Relaxed surfaces of Mg4TeSe2S (Pmn21)

Miller indices refer to the conventional cell with roughly a = 8.5 Å, b = 7.4 Å, c = 6.9 Å. A slab's termination, or an adsorbate's site, needn't be the most stable one. Unless it was free, the lattice is the bulk crystal's, which may come from another functional.

A (010) slab (16 Mg, 4 S, 8 Se and 4 Te atoms), relaxed in r2SCAN:
32
Lattice="6.8745 0 0 0 8.5169 0 0 0 26.878" pbc="T T F"
Te 0.141 0 6.877
S 0.025 4.258 7.38
Mg 4.486 0 7.702
Mg 4.659 4.258 8.009
Mg 0.769 2.225 8.414
Mg 0.769 6.292 8.414
Se 3.405 2.122 8.58
Se 3.405 6.395 8.58
Se 6.821 2.12 10.915
Se 6.821 6.397 10.915
Mg 4.249 1.964 11.034
Mg 4.249 6.553 11.034
Mg 0.905 0 12.002
S 3.366 0 12.202
Mg 0.546 4.258 12.259
Te 3.355 4.258 12.285
Mg 3.984 0 14.619
Te 6.793 0 14.593
S 6.803 4.258 14.676
Mg 4.342 4.258 14.876
Mg 0.812 2.294 15.844
Mg 0.812 6.223 15.844
Se 3.383 2.138 15.963
Se 3.383 6.379 15.963
Se 6.842 2.137 18.298
Se 6.842 6.38 18.298
Mg 4.207 2.033 18.464
Mg 4.207 6.484 18.464
Mg 1.221 0 18.869
Mg 1.049 4.258 19.176
S 3.463 0 19.498
Te 3.578 4.258 20.001

A (010) slab (16 Mg, 4 S, 8 Se and 4 Te atoms), relaxed in r2SCAN:
32
Lattice="6.8745 0 0 0 8.5169 0 0 0 26.6644" pbc="T T F"
Se 0.102 2.141 7.028
Se 0.102 6.376 7.028
Mg 4.652 1.951 7.746
Mg 4.652 6.566 7.746
Mg 0.914 0 8.125
S 3.409 0 8.441
Mg 0.55 4.258 8.399
Te 3.388 4.258 8.457
Te 6.79 0 10.774
Mg 3.986 0 10.863
S 6.809 4.258 10.874
Mg 4.356 4.258 11.08
Se 3.352 2.135 12.149
Mg 0.767 2.291 12.08
Mg 0.767 6.226 12.08
Se 3.352 6.382 12.149
Se 6.789 2.124 14.515
Se 6.789 6.393 14.515
Mg 4.205 1.968 14.584
Mg 4.205 6.549 14.584
Mg 0.918 0 15.584
S 3.372 0 15.79
Mg 0.548 4.258 15.801
Te 3.353 4.258 15.891
Te 6.825 0 18.207
S 6.846 4.258 18.224
Mg 3.987 0 18.266
Mg 4.351 4.258 18.54
Mg 1.214 2.308 18.919
Mg 1.214 6.209 18.919
Se 3.539 2.118 19.637
Se 3.539 6.399 19.637

A (110) slab (16 Mg, 4 S, 8 Se and 4 Te atoms), relaxed in r2SCAN:
32
Lattice="6.8745 0 0 0 11.2662 0 0 0 24.4602" pbc="T T F"
Te 3.472 2.546 6.85
Se 0.014 11.178 7.508
Mg 0.95 2.213 7.78
Mg 4.495 0.352 8.046
Se 3.447 6.501 8.349
Mg 4.303 4.172 8.942
Mg 1.109 6.162 9.045
S 6.828 4.032 9.109
Mg 0.912 10.325 9.708
S 3.386 10.434 9.863
Mg 4.214 8.101 10.141
Se 6.811 8.005 10.326
Se 3.361 3.193 11.225
Mg 0.761 3.317 11.35
Mg 3.981 0.701 11.708
Te 6.799 0.71 11.758
Te 3.361 7.337 12.702
Mg 0.544 7.346 12.752
Mg 4.198 4.73 13.11
Se 6.799 4.854 13.236
Se 3.374 0.042 14.134
Mg 0.777 11.212 14.319
S 6.824 8.879 14.597
Mg 4.349 8.988 14.753
Mg 4.546 1.885 15.415
S 3.39 4.015 15.351
Mg 0.866 3.874 15.518
Se 0.01 1.546 16.111
Mg 1.058 7.695 16.414
Mg 4.388 5.834 16.68
Se 3.451 8.135 16.952
Te 0.035 5.501 17.61

A (100) slab (16 Mg, 4 S, 8 Se and 4 Te atoms), relaxed in r2SCAN with the first 16 atoms held:
32
Lattice="6.8745 0 0 0 7.3749 0 0 0 29.3826" pbc="T T F"
Mg 4.072 1.096 11.418
Te 6.872 1.176 11.418
Mg 0.979 5.958 11.418
S 3.441 6.075 11.418
Mg 4.306 4.89 13.39
Se 3.445 2.466 13.53
Se 0.008 4.909 13.566
Mg 0.868 2.485 13.706
S 0.003 1.3 15.677
Mg 4.417 1.417 15.677
Te 3.435 6.199 15.677
Mg 0.635 6.279 15.677
Mg 0.868 2.485 17.648
Se 3.445 2.466 17.824
Se 0.008 4.909 17.788
Mg 4.306 4.89 17.964
Te 3.52 5.999 6.893
S 0.035 1.327 7.145
Mg 4.617 0.998 7.603
Mg 0.974 6.582 7.608
Mg 0.84 2.498 9.08
Se 3.429 2.455 9.315
Se 6.867 4.924 9.284
Mg 4.255 4.927 9.352
Te 6.859 1.155 19.913
Mg 4.039 1.089 19.99
Mg 0.97 5.937 19.985
S 3.457 6.029 19.977
Mg 4.57 4.524 21.553
Mg 1.124 2.801 21.775
Se 3.527 2.336 22.159
Se 0.065 5.003 22.173

A (120) slab (32 Mg, 8 S, 16 Se and 8 Te atoms), relaxed in r2SCAN:
64
Lattice="6.8745 0 0 0 18.5618 0 0 0 27.1624" pbc="T T F"
S 0.008 1.483 7.211
Se 3.461 4.021 7.287
Mg 4.613 1.85 7.734
Se 0.014 8.754 7.827
Mg 1.115 3.445 7.897
Te 3.467 11.475 7.996
Te 0.072 15.901 8.362
Mg 4.502 9.019 8.496
Mg 0.924 10.89 8.767
Mg 0.74 18.534 8.94
Se 3.387 0.032 9.086
Mg 4.41 16.27 9.143
Mg 4.241 5.068 9.464
Se 6.833 4.89 9.651
Mg 0.918 7.292 9.683
S 3.394 7.354 9.891
Mg 4.354 12.28 10.487
S 6.842 12.223 10.586
Mg 0.784 14.568 10.67
Se 3.391 14.675 10.817
Se 6.822 0.945 11.268
Mg 4.236 0.861 11.405
Te 3.375 3.488 11.635
Mg 0.561 3.443 11.725
Mg 4.001 8.228 12.137
Te 6.812 8.312 12.1
Se 3.387 10.742 12.373
Mg 0.805 10.931 12.507
Se 6.823 15.608 12.919
Mg 4.244 15.76 12.992
Mg 0.903 17.992 13.118
S 3.371 18.054 13.247
S 6.808 4.416 13.915
Mg 4.341 4.477 14.045
Mg 0.806 6.71 14.17
Se 3.386 6.862 14.244
Mg 4.243 11.539 14.656
Se 6.825 11.728 14.789
Mg 0.564 14.242 15.025
Te 3.374 14.157 15.062
Mg 3.998 0.465 15.437
Te 6.813 0.42 15.527
Mg 0.799 3.047 15.758
Se 3.385 2.963 15.894
Se 6.829 7.795 16.345
Mg 4.221 7.902 16.492
S 3.405 10.247 16.577
Mg 0.917 10.19 16.675
S 6.831 15.116 17.271
Mg 4.355 15.178 17.48
Se 3.395 17.58 17.512
Mg 0.804 17.402 17.699
Mg 0.973 6.2 18.02
Se 6.824 3.876 18.076
Mg 4.178 3.936 18.222
Mg 4.361 11.579 18.395
Mg 1.065 13.451 18.666
Te 3.51 6.569 18.8
Te 0.029 10.995 19.166
Mg 4.553 0.463 19.266
Se 3.451 13.715 19.336
Mg 1.175 2.058 19.428
Se 0.024 18.449 19.875
S 3.445 2.425 19.952

A (230) slab (40 Mg, 10 S, 20 Se and 10 Te atoms), relaxed in r2SCAN:
80
Lattice="6.8745 0 0 0 29.5025 0 0 0 24.9958" pbc="T T F"
Te 3.464 3.273 6.935
Se 0.004 0.56 7.115
Se 3.448 25.282 7.071
S 6.867 22.754 7.328
Mg 4.484 0.898 7.714
Mg 1.1 24.788 7.738
Mg 0.943 2.775 7.79
Mg 4.589 23.17 7.759
Te 0.042 18.788 8.883
Te 3.455 14.383 9.047
Se 3.441 6.87 9.146
Mg 4.219 26.566 9.122
Mg 0.896 28.814 9.12
Se 6.871 11.64 9.181
Mg 0.718 21.464 9.234
Mg 4.297 4.471 9.301
Se 3.369 21.511 9.302
Se 6.813 26.424 9.306
S 3.374 28.89 9.273
S 6.822 4.302 9.446
Mg 4.402 19.221 9.708
Mg 1.102 6.412 9.774
Mg 4.476 11.979 9.782
Mg 0.896 13.885 9.821
Mg 4.209 8.125 11.198
Mg 0.904 10.399 11.193
Se 3.355 3.057 11.348
Mg 0.785 17.731 11.306
Mg 3.976 0.52 11.384
Se 6.807 7.995 11.367
S 3.383 10.478 11.358
Te 6.791 0.53 11.45
Mg 0.756 3.167 11.508
Mg 4.322 15.441 11.458
S 6.821 15.39 11.497
Mg 4.221 22.607 11.485
Se 6.818 22.692 11.454
Mg 0.541 25.24 11.526
Te 3.37 25.256 11.468
Se 3.381 17.86 11.581
Se 6.819 19.018 13.415
Mg 4.194 4.209 13.488
Te 3.354 6.845 13.545
Mg 3.979 11.639 13.47
Te 6.807 11.622 13.528
Se 3.381 14.186 13.542
Mg 0.783 14.272 13.511
Mg 0.885 21.437 13.538
S 3.383 21.488 13.499
Se 6.793 4.318 13.648
Mg 0.539 6.856 13.612
S 6.82 26.4 13.637
Se 3.37 28.883 13.629
Mg 4.222 19.148 13.69
Mg 4.341 26.479 13.803
Mg 0.771 28.753 13.798
Mg 4.54 0.964 15.222
Mg 4.333 22.993 15.175
Mg 1.039 24.899 15.214
Mg 0.965 17.657 15.288
S 3.384 3.073 15.55
Mg 0.859 2.904 15.695
S 6.811 7.988 15.723
Se 3.375 10.454 15.69
Se 6.806 15.368 15.694
Se 0.004 0.505 15.85
Mg 4.155 15.414 15.762
Se 3.434 25.238 15.815
Mg 4.333 8.065 15.876
Mg 0.782 10.312 15.874
Te 0.017 22.495 15.949
Te 3.479 18.09 16.113
Mg 4.38 4.601 17.206
Mg 1.152 13.708 17.237
Mg 1.046 6.478 17.282
Mg 4.538 12.091 17.258
S 3.43 14.124 17.668
Se 3.441 6.816 17.881
Se 0.011 11.596 17.925
Te 0.027 4.103 18.061

A (210) slab (24 Mg, 6 S, 12 Se and 6 Te atoms), relaxed in r2SCAN:
48
Lattice="6.8745 0 0 0 17.0321 0 0 0 23.172" pbc="T T F"
Te 3.509 1.089 6.97
Se 3.482 5.337 7.096
S 3.463 9.546 7.21
Se 3.519 13.826 7.166
Mg 1.145 13.958 7.709
Mg 1.226 9.383 7.794
Mg 1.023 1.197 7.946
Mg 1.176 5.261 7.93
Mg 4.215 7.492 8.213
Mg 4.318 3.314 8.397
Mg 3.961 11.619 8.357
Te 6.786 11.654 8.499
Mg 4.178 15.899 8.484
S 6.838 3.281 8.632
Se 6.806 7.372 8.592
Se 6.821 16.007 8.576
Se 3.338 3.179 10.855
Te 3.339 7.489 10.919
Se 3.356 11.738 10.927
S 3.357 15.923 10.869
Mg 0.748 3.319 10.985
Mg 0.894 15.812 10.987
Mg 0.539 7.544 11.143
Mg 0.784 11.64 11.18
Mg 3.976 0.972 12.029
Mg 4.221 13.909 11.992
Mg 4.185 5.197 12.187
Mg 4.331 9.736 12.185
Se 6.793 13.81 12.245
Te 6.776 1.027 12.253
Se 6.775 5.337 12.317
S 6.794 9.626 12.303
S 3.401 5.235 14.54
Se 3.368 1.144 14.58
Se 3.384 9.542 14.596
Mg 0.741 9.649 14.688
Te 3.349 13.894 14.673
Mg 0.88 5.202 14.775
Mg 0.523 13.929 14.815
Mg 0.778 1.024 14.959
Mg 4.614 3.255 15.242
Mg 4.46 7.319 15.226
Mg 4.664 16.165 15.378
Mg 4.582 11.59 15.463
Se 0.082 11.723 16.006
S 0.026 16.002 15.962
Se 0.045 3.179 16.076
Te 0.071 7.427 16.202
